Relaxed structures: I4/m Ga2Te5(100) on P42/mnm MgF2(100)

2 cells of Ga2Te5(100) on 8 of MgF2(100), with [011] along [01-3]; the film is strained by +5.0% and −3.8% in the plane and −0.1% along its normal. The learned potential PET-MAD placed the film on the substrate, for up to three pairs of terminations. DFT then relaxed up to 6 Å on each side of the interface, with the rest of the substrate held and the rest of the film rigid, and the same atoms of each slab alone.

The interface (128 F, 24 Ga, 64 Mg and 60 Te atoms), relaxed in r2SCAN+rVV10:
276
Lattice="-9.08 -4.5863 0 6.0533 -9.1727 0 0 0 57.6" pbc="T T F"
F -3.028 -12.121 7.073
F -0.001 -12.121 7.073
F -6.054 -7.535 7.073
F -3.028 -7.535 7.073
F -0.001 -7.535 7.073
F 3.026 -7.535 7.073
F -3.028 -2.948 7.073
F -0.001 -2.948 7.073
Mg -1.514 -11.522 8.055
Mg -4.541 -6.936 8.055
Mg -1.514 -6.936 8.055
Mg 1.513 -6.936 8.055
Mg 4.539 -6.936 8.055
Mg -4.541 -2.35 8.055
Mg -1.514 -2.35 8.055
Mg 1.513 -2.35 8.055
F -3.027 -10.451 8.902
F 0 -10.451 8.902
F 3.026 -10.451 8.902
F -6.054 -5.865 8.902
F -3.027 -5.865 8.902
F 0 -5.865 8.902
F 3.026 -5.865 8.902
F 0 -1.279 8.902
F -1.514 -12.806 9.515
F -4.541 -8.22 9.515
F -1.514 -8.22 9.515
F 1.513 -8.22 9.515
F 4.539 -8.22 9.515
F -4.541 -3.633 9.515
F -1.514 -3.633 9.515
F 1.513 -3.634 9.515
Mg -3.027 -9.17 10.393
Mg -0.001 -9.17 10.393
Mg 3.026 -9.17 10.393
Mg 6.053 -9.17 10.393
Mg -6.054 -4.583 10.393
Mg -3.028 -4.583 10.393
Mg -0.001 -4.583 10.393
Mg 3.026 -4.583 10.393
F -4.54 -10.1 11.282
F -1.514 -10.1 11.282
F 1.513 -10.1 11.282
F -7.567 -5.513 11.282
F -4.54 -5.513 11.282
F -1.514 -5.513 11.282
F 1.513 -5.513 11.282
F -1.514 -0.927 11.282
F -3.027 -12.384 11.803
F -6.053 -7.798 11.803
F -3.027 -7.798 11.803
F 0 -7.798 11.803
F 3.027 -7.798 11.803
F -6.053 -3.212 11.803
F -3.027 -3.212 11.803
F 0 -3.211 11.803
Mg -1.513 -11.466 12.703
Mg -4.54 -6.879 12.703
Mg -1.513 -6.88 12.703
Mg 1.513 -6.88 12.703
Mg 4.54 -6.879 12.703
Mg -4.54 -2.293 12.703
Mg -1.513 -2.293 12.703
Mg 1.513 -2.293 12.703
F -3.027 -10.561 13.608
F 0 -10.561 13.608
F 3.027 -10.561 13.608
F -6.053 -5.975 13.608
F -3.027 -5.975 13.608
F 0 -5.975 13.608
F 3.027 -5.975 13.608
F 0 -1.388 13.608
F -1.513 -12.854 14.091
F -4.54 -8.268 14.091
F -1.513 -8.268 14.091
F 1.513 -8.268 14.091
F 4.54 -8.268 14.091
F -4.54 -3.682 14.091
F -1.513 -3.682 14.091
F 1.513 -3.682 14.091
Mg -3.027 -9.173 14.996
Mg 0 -9.173 14.996
Mg 3.027 -9.173 14.996
Mg -6.053 -4.586 14.996
Mg -3.027 -4.586 14.996
Mg 0 -4.586 14.996
Mg 3.027 -4.586 14.996
Mg 0 0 14.996
F -4.54 -10.078 15.901
F -1.513 -10.078 15.901
F 1.513 -10.078 15.901
F -7.567 -5.491 15.901
F -4.54 -5.491 15.901
F -1.513 -5.491 15.901
F 1.513 -5.491 15.901
F -1.513 -0.905 15.901
F -3.027 -12.371 16.384
F -6.053 -7.784 16.384
F -3.027 -7.784 16.384
F 0 -7.784 16.384
F 3.027 -7.784 16.384
F -6.053 -3.198 16.384
F -3.027 -3.198 16.384
F 0 -3.198 16.384
Mg -1.513 -11.466 17.289
Mg -4.54 -6.879 17.289
Mg -1.513 -6.88 17.289
Mg 1.513 -6.88 17.289
Mg 4.54 -6.879 17.289
Mg -4.54 -2.293 17.289
Mg -1.513 -2.293 17.289
Mg 1.513 -2.293 17.289
F -3.027 -10.561 18.194
F 0 -10.561 18.194
F 3.027 -10.561 18.194
F -6.053 -5.975 18.194
F -3.027 -5.975 18.194
F 0 -5.975 18.194
F 3.027 -5.975 18.194
F 0 -1.388 18.194
F -1.513 -12.854 18.678
F -4.54 -8.268 18.678
F -1.513 -8.268 18.678
F 1.513 -8.268 18.678
F 4.54 -8.268 18.678
F -4.54 -3.682 18.678
F -1.513 -3.682 18.678
F 1.513 -3.682 18.678
Mg -3.027 -9.173 19.582
Mg 0 -9.173 19.582
Mg 3.027 -9.173 19.582
Mg -6.053 -4.586 19.582
Mg -3.027 -4.586 19.582
Mg 0 -4.586 19.582
Mg 3.027 -4.586 19.582
Mg 0 0 19.582
F -4.545 -10.099 20.467
F -1.511 -10.098 20.479
F 1.518 -10.101 20.484
F -7.572 -5.505 20.47
F -4.538 -5.508 20.469
F -1.51 -5.514 20.474
F 1.512 -5.509 20.486
F -1.518 -0.92 20.482
F -3.024 -12.401 21.011
F -6.059 -7.799 21.003
F -3.023 -7.816 21.015
F 0 -7.817 21.023
F 3.014 -7.81 21.013
F -6.045 -3.232 21.028
F -3.033 -3.227 21.026
F -0.006 -3.216 21.011
Mg -1.51 -11.459 21.906
Mg -7.571 -6.853 21.891
Mg -4.545 -6.858 21.89
Mg -1.51 -6.883 21.898
Mg 1.508 -6.872 21.913
Mg 4.532 -6.878 21.877
Mg -4.535 -2.294 21.92
Mg -1.521 -2.285 21.9
F -3.049 -10.501 22.726
F -6.061 -5.885 22.734
F -3.009 -5.911 22.732
F 0.016 -10.498 22.753
F 3.028 -10.504 22.795
F -0.011 -5.913 22.764
F 3.03 -5.925 22.771
F -0.02 -1.326 22.765
F -4.543 -8.167 23.336
F -1.512 -12.736 23.392
F 1.501 -8.159 23.403
F -1.512 -8.132 23.444
F 4.53 -8.147 23.377
F -1.531 -3.566 23.389
F 1.507 -3.536 23.375
F -4.528 -3.552 23.465
Mg -0.009 -9.256 24.244
Mg -3.038 -9.233 24.184
Mg 3.019 -9.202 24.244
Mg -3.029 -4.683 24.227
Mg -0.018 -4.613 24.209
Mg 3.022 -4.609 24.2
Mg -0.004 -0.029 24.207
Mg -6.04 -4.647 24.255
F -1.551 -10.07 25.023
F -4.529 -5.534 25.032
F -7.581 -5.308 25.142
F 1.497 -5.249 25.128
F 1.517 -9.821 25.244
F 4.543 -9.758 25.246
F -4.542 -9.743 25.224
F -1.51 -5.225 25.226
Te -5.129 -3.651 27.532
Te 0.562 -2.112 27.745
Te -0.888 -8.702 27.77
Te 2.782 -6.137 27.942
Ga 0.016 -10.887 28.987
Ga -6.726 -5.123 28.979
Ga 1.638 -4.122 29.1
Ga 0.936 -7.413 29.189
Te -3.332 -8.007 29.388
Te -1.827 -1.305 29.362
Te -1.775 -12.271 30.404
Te -0.26 -5.372 30.48
Te -5.937 -7.123 30.64
Te 1.605 -9.559 30.677
Te -3.958 -4.221 31.637
Te 3.609 -6.518 31.658
Te -1.983 -8.338 31.783
Te -0.473 -1.468 31.773
Ga 4.468 -8.565 33.093
Ga -3.098 -6.271 33.093
Te 1.076 -5.695 33.123
Te -6.49 -3.402 33.123
Ga -3.823 -9.716 33.161
Ga -2.31 -2.836 33.161
Te 2.684 -9.939 34.476
Te -4.883 -7.646 34.476
Te -2.948 -11.781 34.615
Te -1.434 -4.902 34.615
Te -0.949 -8.792 35.643
Te 0.565 -1.913 35.643
Te 2.503 -6.051 35.785
Te -5.064 -3.758 35.785
Ga -0.072 -10.858 37.096
Te -3.464 -7.988 37.125
Ga 1.441 -3.978 37.096
Te -1.95 -1.109 37.125
Ga 0.716 -7.422 37.163
Ga -6.85 -5.129 37.163
Te -1.856 -12.232 38.478
Te -0.343 -5.352 38.478
Te 1.592 -9.488 38.618
Te -5.974 -7.195 38.618
Te 3.591 -6.499 39.646
Te -3.975 -4.206 39.646
Te -2.037 -8.344 39.788
Te -0.524 -1.465 39.788
Ga 4.468 -8.565 41.098
Ga -3.098 -6.271 41.098
Te 1.076 -5.695 41.128
Te -6.49 -3.402 41.128
Ga -3.823 -9.716 41.166
Ga -2.31 -2.836 41.166
Te 2.684 -9.939 42.481
Te -4.883 -7.646 42.481
Te -2.948 -11.781 42.62
Te -1.434 -4.902 42.62
Te -0.949 -8.792 43.648
Te 0.565 -1.913 43.648
Te 2.503 -6.051 43.79
Te -5.064 -3.758 43.79
Ga -0.072 -10.858 45.101
Te -3.464 -7.988 45.131
Ga 1.441 -3.978 45.101
Te -1.95 -1.109 45.131
Ga 0.716 -7.422 45.169
Ga -6.85 -5.129 45.169
Te -1.934 -12.219 46.461
Te -0.421 -5.34 46.461
Te 1.567 -9.469 46.621
Te -6 -7.176 46.621
Te 3.543 -6.517 47.577
Te -4.023 -4.224 47.577
Te -2.128 -8.306 47.801
Te -0.614 -1.427 47.801
Te -0.575 -12.453 48.87
Te 0.938 -5.573 48.87
Ga -3.987 -9.626 49.175
Ga 4.295 -8.572 49.174
Ga -3.271 -6.279 49.174
Ga -2.474 -2.747 49.175
Te -2.999 -11.703 50.499
Te -1.485 -4.824 50.499
Te 2.618 -9.966 50.56
Te -4.948 -7.673 50.56

The strained slab of I4/m Ga2Te5(100) alone (24 Ga and 60 Te atoms), relaxed in r2SCAN+rVV10:
84
Lattice="-9.08 -4.5863 0 6.0533 -9.1727 0 0 0 36" pbc="T T F"
Te -0.945 -8.848 6.621
Te 2.532 -6.019 6.561
Te -5.035 -3.727 6.561
Te 0.567 -1.968 6.621
Ga 0.046 -10.94 7.932
Ga 1.559 -4.059 7.933
Ga 0.858 -7.404 7.959
Ga -6.708 -5.112 7.959
Te -3.35 -8.103 8.259
Te -1.836 -1.224 8.261
Te -1.807 -12.254 9.322
Te -0.293 -5.374 9.322
Te 1.597 -9.476 9.54
Te -5.969 -7.183 9.541
Te 3.58 -6.507 10.511
Te -3.987 -4.214 10.511
Te -2.004 -8.338 10.665
Te -0.49 -1.458 10.666
Ga -3.857 -9.708 12.031
Ga 4.435 -8.557 11.963
Ga -3.132 -6.263 11.963
Te 1.043 -5.687 11.993
Te -6.524 -3.394 11.993
Ga -2.343 -2.828 12.031
Te 2.651 -9.931 13.346
Te -4.916 -7.638 13.346
Te -2.981 -11.773 13.485
Te -1.468 -4.894 13.485
Te -0.982 -8.784 14.513
Te 0.532 -1.905 14.513
Te 2.469 -6.043 14.655
Te -5.097 -3.75 14.655
Ga -0.105 -10.85 15.966
Te -3.497 -7.98 15.995
Ga 0.683 -7.415 16.033
Ga -6.883 -5.121 16.033
Ga 1.408 -3.97 15.966
Te -1.984 -1.101 15.995
Te -1.889 -12.224 17.349
Te -0.376 -5.345 17.349
Te 1.559 -9.48 17.488
Te -6.008 -7.187 17.488
Te 3.558 -6.491 18.516
Te -4.008 -4.198 18.516
Te -2.071 -8.336 18.658
Te -0.557 -1.457 18.658
Ga -3.857 -9.708 20.036
Ga 4.435 -8.557 19.968
Ga -3.132 -6.263 19.968
Te 1.043 -5.687 19.998
Te -6.524 -3.394 19.998
Ga -2.343 -2.828 20.036
Te 2.651 -9.931 21.351
Te -4.916 -7.638 21.351
Te -2.981 -11.773 21.49
Te -1.468 -4.894 21.49
Te -0.982 -8.784 22.518
Te 0.532 -1.905 22.518
Te 2.469 -6.043 22.66
Te -5.097 -3.75 22.66
Ga -0.105 -10.85 23.971
Te -3.497 -7.98 24
Ga 0.683 -7.415 24.039
Ga -6.883 -5.121 24.039
Ga 1.408 -3.97 23.971
Te -1.984 -1.101 24
Te -1.967 -12.212 25.331
Te -0.454 -5.332 25.331
Te 1.534 -9.461 25.491
Te -6.033 -7.168 25.491
Te 3.51 -6.51 26.447
Te -4.056 -4.216 26.447
Te -2.161 -8.299 26.671
Te -0.647 -1.419 26.671
Te -0.609 -12.445 27.739
Te 0.905 -5.566 27.739
Ga -4.02 -9.618 28.045
Ga 4.262 -8.564 28.044
Ga -3.304 -6.271 28.044
Ga -2.507 -2.739 28.045
Te -3.032 -11.695 29.369
Te 2.585 -9.958 29.43
Te -4.982 -7.665 29.43
Te -1.519 -4.816 29.369
